Relaxed structures from a DFT study of an adlayer of NH2 on Si-terminated PtSi(011) (axes b < a < c)

They can include metastable forms and reference structures, such as a clean host or a free molecule. Learned potentials proposed many of the starting structures, and made any amorphous part.

A slab (H40N20Pt48Si48), relaxed in rev-vdW-DF2 with the first 48 atoms held:
156
Lattice="13.2958 0 0 -5.9615 11.8844 0 0 0 25" pbc="T T F"
Si 6.135 1.099 6
Si 12.101 1.52 6
Si 1.321 4.07 6
Si 7.286 4.491 6
Si -3.494 7.041 6
Si 2.472 7.462 6
Si 4.988 10.012 6
Si -2.342 10.433 6
Pt 3.877 0.831 6.859
Pt 8.06 2.352 6.859
Pt -0.938 3.802 6.859
Pt 3.245 5.323 6.859
Pt 7.544 6.773 6.859
Pt -1.569 8.294 6.859
Pt 2.729 9.744 6.859
Pt 6.912 11.265 6.859
Pt 10.164 0.376 7.21
Pt 1.167 1.826 7.21
Pt 5.35 3.347 7.21
Pt 9.648 4.797 7.21
Pt 0.535 6.318 7.21
Pt 4.834 7.768 7.21
Pt -4.279 9.289 7.21
Pt 0.019 10.739 7.21
Si 7.906 0.108 8.069
Si 10.422 2.658 8.069
Si 3.091 3.079 8.069
Si 5.607 5.629 8.069
Si -1.723 6.051 8.069
Si 0.793 8.601 8.069
Si 6.758 9.022 8.069
Si -4.021 11.572 8.069
Si 4.608 0.151 9.099
Si 7.124 2.701 9.099
Si -0.206 3.122 9.099
Si 2.31 5.672 9.099
Si 8.275 6.093 9.099
Si -2.505 8.643 9.099
Si 3.461 9.065 9.099
Si 5.977 11.615 9.099
Pt 0.567 0.984 9.958
Pt 4.866 2.433 9.958
Pt 9.049 3.955 9.958
Pt 0.051 5.405 9.958
Pt 4.234 6.926 9.958
Pt 8.533 8.376 9.958
Pt -0.58 9.897 9.958
Pt 3.719 11.347 9.958
Pt 11.142 1.929 10.25
Pt 2.15 3.47 10.221
Pt 6.33 4.899 10.236
Pt -2.653 6.431 10.225
Pt 5.805 9.395 10.224
Pt -3.323 10.837 10.232
Pt 7.02 0.536 10.256
Pt 1.497 7.877 10.322
Si 2.901 1.272 11.091
Si -1.964 4.23 11.103
Si 4.11 4.589 11.119
Si 6.548 7.23 11.115
Si 1.746 10.217 11.133
Si 7.691 10.614 11.123
Si -0.733 7.597 11.169
Si 9.285 1.179 11.584
Si 7.88 4.284 12.214
Si 3.022 7.022 12.191
Si 9.156 7.654 12.244
Si -1.782 10.269 12.214
Si 12.529 1.21 12.282
Si 0.603 4.744 12.345
Si 5.461 1.908 12.399
Si 4.206 10.608 12.54
Pt 1.307 2.33 12.643
Pt 4.972 8.242 12.746
Pt 0.257 11.369 12.735
Pt 9.929 5.371 12.782
Pt -4.039 9.97 13.004
Pt 7.811 2.074 13.101
Pt 3.605 0.589 13.208
Pt -1.258 3.433 13.191
Pt 3.099 4.842 13.206
Pt 7.276 6.427 13.188
Pt -1.774 7.971 13.208
Pt 2.31 9.206 13.222
Pt 6.57 10.886 13.178
Pt 0.865 6.67 13.737
Pt 10.343 0.926 13.929
Si 1.272 0.289 13.954
Pt 5.787 3.87 13.957
Si -0.006 9.345 14.013
Si 9.755 3.337 14.116
Si 4.974 6.196 14.081
H 2.005 2.898 14.808
H 6.174 8.794 14.781
H 1.006 11.858 14.828
N 2.123 7.998 15.012
N 6.836 9.544 15.03
N 2.683 3.604 15.135
N -2.857 8.343 15.18
Si 8.633 8.885 15.182
N 8.029 7.17 15.273
H 2.975 7.5 15.299
N 4.05 1.195 15.438
N -0.532 3.844 15.359
Si 4.291 2.971 15.473
H 0.169 3.121 15.533
H 8.738 6.468 15.498
H -2.314 9.168 15.468
H 3.642 9.828 15.49
Si -0.057 5.576 15.593
N 7.329 0.334 15.737
N 1.121 0.594 15.671
H 4.845 0.617 15.727
N 11.567 0.981 15.715
H 7.043 1.323 15.741
N 6.965 4.321 15.746
N -0.226 9.634 15.72
H 0.131 0.885 15.84
N 9.691 3.815 15.809
N 4.686 6.592 15.774
H -2.554 7.572 15.811
H 1.669 8.469 15.797
H 6.436 10.036 15.837
Si 9.092 0.218 15.851
H -1.362 3.64 15.928
H 2.263 4.222 15.855
H 8.799 4.361 15.894
H 7.235 7.024 15.902
H 3.2 0.924 15.96
H 11.477 0.093 16.226
H 4.946 7.485 16.189
H 0.257 10.42 16.167
H -4.658 11.622 16.224
H 7.048 3.439 16.267
H 6.359 4.908 16.332
H -2.311 5.485 16.311
N 3.695 10.497 16.268
H 11.234 1.705 16.359
H 9.55 3.013 16.449
H -0.464 8.876 16.36
H 4.537 5.848 16.465
N -1.504 6.116 16.458
N 1.216 5.553 16.814
H 1.937 6.272 16.771
N -4.488 9.653 16.773
N 4.464 3.571 17.128
H 3.228 10.09 17.082
N 9.206 1.176 17.338
H -3.68 9.401 17.34
H 7.985 9.761 17.366
H -1.355 6.221 17.462
H 5.345 3.418 17.617
H 3.693 3.3 17.743
H 0.992 5.311 17.78
H 8.351 1.142 17.895
H 10.006 1.027 17.951

A slab (H40N20Pt48Si48), relaxed in rev-vdW-DF2 with the first 48 atoms held:
156
Lattice="13.2958 0 0 -5.9615 11.8844 0 0 0 25" pbc="T T F"
Si 6.135 1.099 6
Si 12.101 1.52 6
Si 1.321 4.07 6
Si 7.286 4.491 6
Si -3.494 7.041 6
Si 2.472 7.462 6
Si 4.988 10.012 6
Si -2.342 10.433 6
Pt 3.877 0.831 6.859
Pt 8.06 2.352 6.859
Pt -0.938 3.802 6.859
Pt 3.245 5.323 6.859
Pt 7.544 6.773 6.859
Pt -1.569 8.294 6.859
Pt 2.729 9.744 6.859
Pt 6.912 11.265 6.859
Pt 10.164 0.376 7.21
Pt 1.167 1.826 7.21
Pt 5.35 3.347 7.21
Pt 9.648 4.797 7.21
Pt 0.535 6.318 7.21
Pt 4.834 7.768 7.21
Pt -4.279 9.289 7.21
Pt 0.019 10.739 7.21
Si 7.906 0.108 8.069
Si 10.422 2.658 8.069
Si 3.091 3.079 8.069
Si 5.607 5.629 8.069
Si -1.723 6.051 8.069
Si 0.793 8.601 8.069
Si 6.758 9.022 8.069
Si -4.021 11.572 8.069
Si 4.608 0.151 9.099
Si 7.124 2.701 9.099
Si -0.206 3.122 9.099
Si 2.31 5.672 9.099
Si 8.275 6.093 9.099
Si -2.505 8.643 9.099
Si 3.461 9.065 9.099
Si 5.977 11.615 9.099
Pt 0.567 0.984 9.958
Pt 4.866 2.433 9.958
Pt 9.049 3.955 9.958
Pt 0.051 5.405 9.958
Pt 4.234 6.926 9.958
Pt 8.533 8.376 9.958
Pt -0.58 9.897 9.958
Pt 3.719 11.347 9.958
Pt 6.962 0.487 10.221
Pt 11.145 1.912 10.239
Pt 2.147 3.458 10.222
Pt 6.331 4.883 10.239
Pt -2.667 6.429 10.222
Pt 1.517 7.855 10.239
Pt 5.814 9.4 10.221
Pt -3.297 10.826 10.239
Si 2.896 1.274 11.092
Si 8.904 1.648 11.093
Si -1.918 4.245 11.092
Si 4.09 4.62 11.093
Si 6.564 7.216 11.092
Si -0.725 7.591 11.093
Si 1.749 10.187 11.092
Si 7.757 10.562 11.093
Si 12.571 1.206 12.292
Si 7.757 4.177 12.293
Si 2.943 7.149 12.292
Si -1.872 10.12 12.292
Si 5.453 1.81 12.396
Si 0.639 4.78 12.395
Si 9.12 7.751 12.395
Si 4.306 10.723 12.396
Pt 1.326 2.302 12.689
Pt 9.808 5.273 12.689
Pt 4.994 8.245 12.689
Pt 0.179 11.216 12.689
Pt 7.864 1.871 13.149
Pt 3.05 4.842 13.149
Pt -1.765 7.813 13.149
Pt 6.717 10.784 13.149
Pt 3.568 0.473 13.176
Pt -1.247 3.444 13.177
Pt 7.235 6.415 13.177
Pt 2.421 9.386 13.176
Pt 10.56 0.878 13.908
Pt 5.747 3.85 13.909
Pt 0.932 6.821 13.907
Pt -3.882 9.792 13.908
Si 1.259 0.235 14.023
Si 9.741 3.206 14.023
Si 4.926 6.177 14.023
Si 0.112 9.149 14.023
H 6.652 0.066 14.857
H 1.838 3.037 14.856
H -2.977 6.006 14.854
H 5.505 8.98 14.857
N 7.397 0.711 15.168
N 2.583 3.681 15.168
N -2.232 6.651 15.166
N 6.25 9.624 15.168
Si 9.021 0.035 15.437
N 3.922 1.248 15.396
Si 4.207 3.005 15.437
N -0.892 4.219 15.396
Si -0.607 5.976 15.436
N 7.589 7.191 15.396
Si 7.874 8.948 15.437
N 2.775 10.162 15.396
N 1.114 0.635 15.733
N 11.739 1.28 15.72
N 9.595 3.606 15.733
N 6.926 4.251 15.72
N 4.781 6.577 15.733
N 2.111 7.223 15.718
N -0.033 9.548 15.733
N -2.704 10.193 15.719
H 4.654 0.637 15.764
H 0.256 1.231 15.831
H -0.159 3.608 15.764
H 8.738 4.202 15.831
H 8.321 6.579 15.764
H 3.924 7.173 15.831
H 3.507 9.551 15.764
H -0.891 10.145 15.831
H 3.017 1.014 15.855
H 7.056 1.36 15.878
H -1.797 3.985 15.855
H 2.242 4.33 15.878
H 6.684 6.957 15.855
H -2.574 7.301 15.877
H 1.869 9.928 15.855
H 5.909 10.274 15.878
H 11.766 0.397 16.247
H 6.953 3.368 16.247
H 2.137 6.34 16.245
H -2.677 9.311 16.246
H 11.172 1.901 16.307
H 9.413 2.782 16.325
H 6.359 4.872 16.308
H 4.599 5.753 16.325
H 1.545 7.844 16.305
H -0.216 8.724 16.325
H -3.27 10.815 16.306
H -5.03 11.696 16.325
N 9.224 0.588 17.105
N 4.41 3.557 17.105
N -0.406 6.529 17.103
N 8.077 9.5 17.104
H 10.132 0.518 17.559
H 5.318 3.488 17.559
H 0.502 6.459 17.558
H -4.311 9.429 17.559
H 8.505 0.243 17.746
H 3.692 3.212 17.747
H -1.125 6.185 17.745
H 7.357 9.156 17.746

A slab (H42N21Pt48Si48), relaxed in rev-vdW-DF2 with the first 48 atoms held:
159
Lattice="13.2958 0 0 -5.9615 11.8844 0 0 0 25" pbc="T T F"
Si 6.135 1.099 6
Si 12.101 1.52 6
Si 1.321 4.07 6
Si 7.286 4.491 6
Si -3.494 7.041 6
Si 2.472 7.462 6
Si 4.988 10.012 6
Si -2.342 10.433 6
Pt 3.877 0.831 6.859
Pt 8.06 2.352 6.859
Pt -0.938 3.802 6.859
Pt 3.245 5.323 6.859
Pt 7.544 6.773 6.859
Pt -1.569 8.294 6.859
Pt 2.729 9.744 6.859
Pt 6.912 11.265 6.859
Pt 10.164 0.376 7.21
Pt 1.167 1.826 7.21
Pt 5.35 3.347 7.21
Pt 9.648 4.797 7.21
Pt 0.535 6.318 7.21
Pt 4.834 7.768 7.21
Pt -4.279 9.289 7.21
Pt 0.019 10.739 7.21
Si 7.906 0.108 8.069
Si 10.422 2.658 8.069
Si 3.091 3.079 8.069
Si 5.607 5.629 8.069
Si -1.723 6.051 8.069
Si 0.793 8.601 8.069
Si 6.758 9.022 8.069
Si -4.021 11.572 8.069
Si 4.608 0.151 9.099
Si 7.124 2.701 9.099
Si -0.206 3.122 9.099
Si 2.31 5.672 9.099
Si 8.275 6.093 9.099
Si -2.505 8.643 9.099
Si 3.461 9.065 9.099
Si 5.977 11.615 9.099
Pt 0.567 0.984 9.958
Pt 4.866 2.433 9.958
Pt 9.049 3.955 9.958
Pt 0.051 5.405 9.958
Pt 4.234 6.926 9.958
Pt 8.533 8.376 9.958
Pt -0.58 9.897 9.958
Pt 3.719 11.347 9.958
Pt 6.948 0.458 10.229
Pt 11.211 2.052 10.235
Pt 2.176 3.43 10.23
Pt 5.826 9.344 10.235
Pt 6.359 5.018 10.329
Pt -2.663 6.374 10.259
Pt 1.496 7.954 10.31
Pt -3.296 10.92 10.357
Si 8.915 1.638 11.081
Si 4.11 4.622 11.172
Si -0.783 7.65 11.198
Si 7.795 10.497 11.225
Si -1.843 4.278 11.29
Si 1.771 10.225 11.255
Si 2.809 1.284 11.388
Si 6.569 7.233 11.425
Si 8.031 4.204 12.106
Si 3.11 7.21 12.146
Si 0.648 4.753 12.222
Si 9.025 7.598 12.237
Si -0.381 1.379 12.251
Si 5.333 1.651 12.256
Si -1.859 10.229 12.259
Si 4.382 10.687 12.296
Pt 10.605 1.155 12.82
Pt 0.183 11.348 12.81
Pt 1.469 2.635 12.92
Pt 5.822 3.953 12.872
Pt 9.937 5.413 12.895
Pt 4.976 8.441 12.857
Pt 0.909 7.102 12.976
Pt 6.673 11.085 13.131
Pt 7.857 1.864 13.219
Pt 3.127 4.892 13.308
Pt -1.872 7.897 13.314
Pt -1.125 3.781 13.633
Pt 2.459 9.726 13.562
Pt -4.346 9.71 13.705
Pt 3.466 0.792 13.797
Si 9.831 3.122 13.951
Pt 6.828 6.622 13.986
Si 0.053 9.249 14.022
Si 4.532 6.523 14.273
N 8.723 5.951 14.515
N 6.546 2.909 14.59
N 1.707 5.817 14.563
Si 8.476 0.005 14.694
Si 3.05 2.967 14.947
H 1.013 5.16 14.924
Si -1.467 5.994 14.942
N -2.934 8.772 14.947
H 5.838 2.324 15.039
Si -4.37 11.678 15.048
H 8.535 5.108 15.058
Si 7.272 8.702 15.093
H 10.848 0.178 15.207
N -0.107 0.27 15.225
H 9.221 6.544 15.191
H 5.111 9.677 15.218
H -0.406 1.272 15.297
H 6.819 3.656 15.252
H 2.177 6.307 15.33
H -2.332 9.454 15.408
N 4.419 0.265 15.644
H 5.406 0.56 15.599
N -0.835 3.08 15.646
N 9.94 0.253 15.669
N 9.473 3.169 15.703
H -3.397 8.208 15.675
N 2.699 9.16 15.659
N -0.239 9.582 15.72
H 0.554 7.102 15.831
N 5.926 9.55 15.826
H 8.465 3.093 15.872
H 5.064 4.11 15.857
N 6.598 5.637 15.934
N 4.051 6.863 15.897
H -0.813 10.452 15.857
H 6.769 11.571 15.941
H 9.827 2.249 16.037
H 0.94 2.386 16.029
H 3.46 7.775 15.958
N 7.368 0.134 16.059
H 11.573 3.2 16.146
N 4.208 3.613 16.097
H -0.229 3.775 16.096
N -0.326 6.684 16.116
H 1.775 9.31 16.087
H 3.3 9.856 16.109
N 1.917 2.611 16.226
N -2.593 5.701 16.244
H 10.16 4.828 16.3
H -0.593 8.787 16.264
H 0.887 11.166 16.287
H 3.994 0.855 16.37
H 7.453 5.921 16.429
H 3.7 6.069 16.442
H 5.838 6.126 16.43
N 8.176 8.283 16.574
H 4.003 11.679 16.583
H 5.62 9.112 16.7
N -4.029 11.213 16.711
H 7.776 0.53 16.908
H -3.034 11.084 16.912
H 4.304 3.146 17
H -0.212 6.175 16.993
H 8.542 9.158 16.984
H 1.986 3.179 17.07
H -2.394 6.115 17.15
H 7.607 7.814 17.282
H -4.423 11.852 17.403

A slab (H42N21Pt48Si48), relaxed in rev-vdW-DF2 with the first 48 atoms held:
159
Lattice="13.2958 0 0 -5.9615 11.8844 0 0 0 25" pbc="T T F"
Si 6.135 1.099 6
Si 12.101 1.52 6
Si 1.321 4.07 6
Si 7.286 4.491 6
Si -3.494 7.041 6
Si 2.472 7.462 6
Si 4.988 10.012 6
Si -2.342 10.433 6
Pt 3.877 0.831 6.859
Pt 8.06 2.352 6.859
Pt -0.938 3.802 6.859
Pt 3.245 5.323 6.859
Pt 7.544 6.773 6.859
Pt -1.569 8.294 6.859
Pt 2.729 9.744 6.859
Pt 6.912 11.265 6.859
Pt 10.164 0.376 7.21
Pt 1.167 1.826 7.21
Pt 5.35 3.347 7.21
Pt 9.648 4.797 7.21
Pt 0.535 6.318 7.21
Pt 4.834 7.768 7.21
Pt -4.279 9.289 7.21
Pt 0.019 10.739 7.21
Si 7.906 0.108 8.069
Si 10.422 2.658 8.069
Si 3.091 3.079 8.069
Si 5.607 5.629 8.069
Si -1.723 6.051 8.069
Si 0.793 8.601 8.069
Si 6.758 9.022 8.069
Si -4.021 11.572 8.069
Si 4.608 0.151 9.099
Si 7.124 2.701 9.099
Si -0.206 3.122 9.099
Si 2.31 5.672 9.099
Si 8.275 6.093 9.099
Si -2.505 8.643 9.099
Si 3.461 9.065 9.099
Si 5.977 11.615 9.099
Pt 0.567 0.984 9.958
Pt 4.866 2.433 9.958
Pt 9.049 3.955 9.958
Pt 0.051 5.405 9.958
Pt 4.234 6.926 9.958
Pt 8.533 8.376 9.958
Pt -0.58 9.897 9.958
Pt 3.719 11.347 9.958
Pt 6.94 0.459 10.261
Pt 11.155 2.035 10.33
Pt 2.171 3.429 10.273
Pt 6.395 5.056 10.344
Pt -2.664 6.389 10.256
Pt 1.482 7.913 10.268
Pt 5.837 9.37 10.272
Pt -3.281 10.933 10.337
Si 4.165 4.609 11.125
Si 8.903 1.639 11.172
Si -0.773 7.627 11.21
Si 1.727 10.221 11.161
Si 7.771 10.553 11.226
Si 2.941 1.308 11.287
Si -1.864 4.277 11.321
Si 6.59 7.283 11.399
Si 8.095 4.3 12.127
Si 3.119 7.232 12.148
Si -0.464 1.228 12.167
Si 0.637 4.632 12.192
Si -1.599 10.333 12.219
Si 5.454 1.848 12.299
Si 9.025 7.683 12.268
Si 4.247 10.637 12.259
Pt 1.396 2.427 12.92
Pt 10.003 5.48 12.929
Pt 0.888 6.953 12.91
Pt 5.015 8.421 12.936
Pt 10.629 1.125 12.953
Pt 5.87 4.264 12.998
Pt -3.823 10.041 13.026
Pt 0.344 11.537 13.041
Pt 3.024 4.798 13.182
Pt 7.886 2.087 13.276
Pt 2.371 9.443 13.305
Pt 6.662 10.807 13.348
Pt -1.781 7.939 13.388
Pt 3.636 0.864 13.629
Pt -1.109 3.817 13.702
Pt 7.058 6.939 14.003
Si 0.075 9.319 14.05
Si 1.264 0.21 14.088
Si 9.894 3.128 14.089
Si 4.744 6.231 14.057
N 1.698 5.712 14.536
N 8.883 6.172 14.546
N 11.393 0.139 14.675
N 6.814 3.367 14.667
N -3.015 9.037 14.75
Si 3.178 3.024 14.89
H 1.038 5.043 14.942
Si -1.396 6.07 14.949
Si 7.548 0.369 14.996
H 9.427 6.828 15.11
Si 6.651 9.076 15.07
H 11.964 0.761 15.247
H 8.622 5.42 15.192
H 4.634 11.665 15.231
H 6.292 2.732 15.277
H 7.297 4.054 15.261
H 2.278 6.148 15.266
H -3.775 8.656 15.333
H -2.427 9.627 15.346
H 2.952 7.93 15.416
N 2.644 8.906 15.38
H -1.6 11.267 15.641
N 3.988 0.338 15.675
N -0.721 3.266 15.732
N 4.143 6.418 15.694
N -0.287 9.58 15.745
N 1.006 0.292 15.809
N 9.519 3.21 15.806
H 5.26 3.917 15.824
H 0.669 7.045 15.778
H 3.023 10.54 15.769
H -1.109 2.336 15.917
H 0.914 3.045 15.917
H 1.758 8.934 15.894
H 4.36 9.175 15.941
N 2.903 11.576 15.904
H 5.483 0.93 16.138
H 8.712 2.674 16.125
N 1.945 2.899 16.108
N 4.357 3.548 16.1
N 6.969 6.178 16.052
N -0.221 6.702 16.128
H 3.096 0.266 16.173
H 4.043 5.533 16.216
H 4.559 7.18 16.246
N 5.352 9.078 16.229
H -5.823 11.817 16.201
N 6.545 0.97 16.273
H 1.32 1.179 16.25
H 10.044 5.117 16.349
N -2.452 5.743 16.319
H -0.495 8.742 16.303
N 7.969 9.23 16.262
H -4.794 10.106 16.252
H 0.187 10.314 16.274
H -1.216 3.909 16.363
H 10.298 3.111 16.456
H 6.081 6.385 16.512
H 7.651 6.778 16.536
H 4.479 2.88 16.863
H -0.057 6.095 16.933
H 2.861 11.776 16.906
H 2.199 3.398 16.963
H 5.52 9.559 17.111
H 6.784 0.725 17.234
H -2.345 6.315 17.152
H 7.675 9.033 17.22

A slab (H42N21Pt48Si48), relaxed in rev-vdW-DF2 with the first 48 atoms held:
159
Lattice="13.2958 0 0 -5.9615 11.8844 0 0 0 25" pbc="T T F"
Si 6.135 1.099 6
Si 12.101 1.52 6
Si 1.321 4.07 6
Si 7.286 4.491 6
Si -3.494 7.041 6
Si 2.472 7.462 6
Si 4.988 10.012 6
Si -2.342 10.433 6
Pt 3.877 0.831 6.859
Pt 8.06 2.352 6.859
Pt -0.938 3.802 6.859
Pt 3.245 5.323 6.859
Pt 7.544 6.773 6.859
Pt -1.569 8.294 6.859
Pt 2.729 9.744 6.859
Pt 6.912 11.265 6.859
Pt 10.164 0.376 7.21
Pt 1.167 1.826 7.21
Pt 5.35 3.347 7.21
Pt 9.648 4.797 7.21
Pt 0.535 6.318 7.21
Pt 4.834 7.768 7.21
Pt -4.279 9.289 7.21
Pt 0.019 10.739 7.21
Si 7.906 0.108 8.069
Si 10.422 2.658 8.069
Si 3.091 3.079 8.069
Si 5.607 5.629 8.069
Si -1.723 6.051 8.069
Si 0.793 8.601 8.069
Si 6.758 9.022 8.069
Si -4.021 11.572 8.069
Si 4.608 0.151 9.099
Si 7.124 2.701 9.099
Si -0.206 3.122 9.099
Si 2.31 5.672 9.099
Si 8.275 6.093 9.099
Si -2.505 8.643 9.099
Si 3.461 9.065 9.099
Si 5.977 11.615 9.099
Pt 0.567 0.984 9.958
Pt 4.866 2.433 9.958
Pt 9.049 3.955 9.958
Pt 0.051 5.405 9.958
Pt 4.234 6.926 9.958
Pt 8.533 8.376 9.958
Pt -0.58 9.897 9.958
Pt 3.719 11.347 9.958
Pt 6.945 0.457 10.227
Pt 11.185 1.996 10.203
Pt 2.177 3.443 10.223
Pt 6.369 5.058 10.349
Pt -2.674 6.363 10.251
Pt 1.493 7.947 10.3
Pt 5.852 9.343 10.305
Pt -3.303 10.913 10.339
Si 8.927 1.625 11.069
Si 4.105 4.642 11.152
Si -0.781 7.623 11.168
Si 1.759 10.227 11.219
Si 7.742 10.692 11.215
Si 2.794 1.28 11.331
Si -1.913 4.221 11.287
Si 6.551 7.254 11.54
Si 8.023 4.197 12.119
Si 3.072 7.175 12.119
Si 5.345 1.697 12.241
Si 0.582 4.694 12.201
Si 9.022 7.644 12.184
Si -1.705 10.242 12.183
Si 4.308 10.674 12.303
Pt 1.367 2.535 12.806
Pt 10.681 1.106 12.9
Pt 5.784 3.992 12.873
Pt 9.918 5.438 12.928
Pt 0.86 7.079 12.947
Pt 0.215 11.422 12.854
Pt 4.835 8.419 13.008
Pt -3.914 9.974 13.095
Pt 7.881 1.849 13.189
Pt 2.991 4.835 13.247
Pt 6.58 10.597 13.241
Pt -1.89 7.889 13.28
Si -0.366 1.145 13.474
Pt 2.358 9.712 13.524
Pt -1.204 3.708 13.617
Pt 3.505 0.837 13.726
Si 9.769 3.09 13.978
Pt 6.659 6.613 14.049
Si 0.004 9.272 14.025
Si 4.4 6.384 14.269
N 6.58 2.919 14.546
N 1.567 5.741 14.531
N 8.636 6.09 14.482
N -3.077 8.882 14.743
Si 2.444 11.874 14.712
H 0.857 5.073 14.838
Si -4.356 11.644 14.802
Si 3.076 2.983 14.853
Si -1.596 6.077 14.882
H 5.895 2.322 15.01
Si 6.485 8.883 15.043
H 8.52 5.256 15.066
H 9.068 6.796 15.084
H 4.778 11.809 15.117
N 0.135 0.702 15.154
H 6.939 3.605 15.227
H 2.047 6.161 15.338
H -3.871 8.516 15.308
H -2.459 9.446 15.328
N 4.379 0.346 15.64
H 2.583 8.162 15.645
N 2.561 9.186 15.61
N 9.896 0.14 15.655
H 12.759 0.122 15.678
H 5.337 0.719 15.673
N 9.307 3.247 15.682
H 0.447 7.131 15.731
N -0.393 9.658 15.687
N -0.908 3.332 15.814
H 5.118 4.031 15.798
H -0.959 10.541 15.79
H 8.543 2.61 15.919
N 3.804 6.55 15.909
H 1.215 1.978 16.021
H -1.18 2.367 16.023
H 0.113 3.403 16.01
N 6.592 5.628 16.004
N -0.427 6.722 16.047
N 7.348 0.149 16.112
N 1.843 2.789 16.104
N 4.231 3.593 16.051
H 4.258 9.352 16.053
H 1.692 9.457 16.085
N 7.868 8.621 16.155
N 5.281 9.192 16.245
H 0.707 11.276 16.232
H 10.054 3.052 16.349
H 9.861 5.082 16.255
N -2.592 5.651 16.283
H -0.714 8.878 16.267
H 3.866 0.87 16.358
H -1.444 4.018 16.372
H 3.747 5.64 16.389
H 3.904 11.348 16.426
H 7.441 5.949 16.485
H 4.265 7.283 16.461
H 8.261 9.5 16.538
N -4.064 11.129 16.463
H 5.827 6.016 16.565
H -3.089 10.939 16.701
H 4.37 3.032 16.895
H -0.281 6.192 16.907
H 7.561 8.025 16.929
H 7.861 0.262 16.988
H 2.141 2.966 17.063
H -2.589 6.313 17.057
H 5.54 9.277 17.227
H -4.457 11.771 17.153

A slab (H42N21Pt48Si48), relaxed in rev-vdW-DF2 with the first 48 atoms held:
159
Lattice="13.2958 0 0 -5.9615 11.8844 0 0 0 25" pbc="T T F"
Si 6.135 1.099 6
Si 12.101 1.52 6
Si 1.321 4.07 6
Si 7.286 4.491 6
Si -3.494 7.041 6
Si 2.472 7.462 6
Si 4.988 10.012 6
Si -2.342 10.433 6
Pt 3.877 0.831 6.859
Pt 8.06 2.352 6.859
Pt -0.938 3.802 6.859
Pt 3.245 5.323 6.859
Pt 7.544 6.773 6.859
Pt -1.569 8.294 6.859
Pt 2.729 9.744 6.859
Pt 6.912 11.265 6.859
Pt 10.164 0.376 7.21
Pt 1.167 1.826 7.21
Pt 5.35 3.347 7.21
Pt 9.648 4.797 7.21
Pt 0.535 6.318 7.21
Pt 4.834 7.768 7.21
Pt -4.279 9.289 7.21
Pt 0.019 10.739 7.21
Si 7.906 0.108 8.069
Si 10.422 2.658 8.069
Si 3.091 3.079 8.069
Si 5.607 5.629 8.069
Si -1.723 6.051 8.069
Si 0.793 8.601 8.069
Si 6.758 9.022 8.069
Si -4.021 11.572 8.069
Si 4.608 0.151 9.099
Si 7.124 2.701 9.099
Si -0.206 3.122 9.099
Si 2.31 5.672 9.099
Si 8.275 6.093 9.099
Si -2.505 8.643 9.099
Si 3.461 9.065 9.099
Si 5.977 11.615 9.099
Pt 0.567 0.984 9.958
Pt 4.866 2.433 9.958
Pt 9.049 3.955 9.958
Pt 0.051 5.405 9.958
Pt 4.234 6.926 9.958
Pt 8.533 8.376 9.958
Pt -0.58 9.897 9.958
Pt 3.719 11.347 9.958
Pt 6.942 0.454 10.259
Pt 11.152 2.027 10.341
Pt 2.171 3.435 10.267
Pt -2.666 6.389 10.254
Pt 1.486 7.917 10.276
Pt 5.832 9.365 10.266
Pt -3.267 10.935 10.344
Pt 6.389 5.051 10.35
Si 4.16 4.615 11.133
Si 8.905 1.625 11.176
Si -0.763 7.621 11.195
Si 1.717 10.218 11.189
Si 7.799 10.535 11.177
Si 2.933 1.315 11.284
Si -1.855 4.277 11.306
Si 6.585 7.277 11.406
Si 8.064 4.26 12.114
Si -0.478 1.242 12.165
Si 0.648 4.671 12.196
Si 3.113 7.247 12.162
Si -1.61 10.31 12.237
Si 4.236 10.62 12.229
Si 5.427 1.839 12.301
Si 9.004 7.678 12.284
Pt 1.385 2.449 12.899
Pt 9.963 5.439 12.902
Pt 0.894 6.996 12.94
Pt 5.014 8.418 12.938
Pt 10.617 1.077 12.975
Pt 5.858 4.268 13.019
Pt -3.836 10.049 13.049
Pt 0.314 11.524 13.044
Pt 3.023 4.805 13.191
Pt 6.668 10.789 13.246
Pt 7.863 2.059 13.265
Pt -1.813 7.911 13.336
Pt 2.386 9.507 13.356
Pt 3.602 0.864 13.626
Pt -1.104 3.835 13.672
Pt 7.066 6.989 14.032
Si 1.198 0.267 14.055
Si 9.899 3.104 14.051
Si 4.739 6.251 14.077
Si 0.06 9.292 14.064
N 1.702 5.735 14.543
N 8.772 5.981 14.529
N 6.75 3.255 14.679
N 5.393 11.83 14.652
N -3.063 8.914 14.757
Si 3.22 3.055 14.899
Si -1.425 6.059 14.915
Si 7.444 0.415 15.039
H 1.042 5.072 14.956
H 8.459 5.169 15.068
Si 6.636 9.13 15.062
H 4.819 11.104 15.088
H 6.105 2.655 15.2
H 9.366 6.486 15.2
H -3.754 8.319 15.212
H 11.993 0.383 15.333
H 2.31 6.166 15.26
H 7.266 3.826 15.358
H -2.428 9.337 15.447
N 2.666 9.095 15.453
H 9.742 0.377 15.64
H 2.669 8.075 15.565
N 3.755 0.26 15.671
N 0.681 0.484 15.699
N -0.673 3.305 15.686
N 4.101 6.475 15.693
N -0.384 9.547 15.735
H -2.068 11.13 15.651
H -0.889 2.313 15.825
N 9.55 3.212 15.778
H 0.636 7.015 15.771
H 0.961 3.114 15.901
H 5.283 4.003 15.933
H 4.282 9.24 15.903
H 1.853 9.413 15.988
N 8.826 0.302 16.073
H 8.937 2.46 16.112
N 1.982 2.929 16.111
N 4.394 3.553 16.125
N 6.886 6.34 16.112
N -0.257 6.671 16.113
H -4.489 9.684 16.067
H 2.874 0.421 16.164
H 5.248 0.62 16.167
H 1.152 1.244 16.215
H 4.481 7.28 16.206
N 5.306 9.173 16.18
H -0.063 10.388 16.228
H -5.437 11.507 16.241
N 6.307 0.639 16.29
H 10.406 3.153 16.335
H 4.089 5.617 16.261
N -2.555 5.827 16.262
H -0.472 8.71 16.323
N 7.829 9.545 16.305
H -1.213 3.849 16.365
H 10.062 5.071 16.35
H 7.772 6.662 16.528
H 6.182 6.903 16.599
H 2.86 11.46 16.789
H 4.471 2.934 16.933
H -0.087 6.045 16.903
H 2.233 3.435 16.962
H 5.478 9.666 17.058
H 6.644 0.886 17.219
H -2.282 6.226 17.157
H 7.737 9.054 17.195
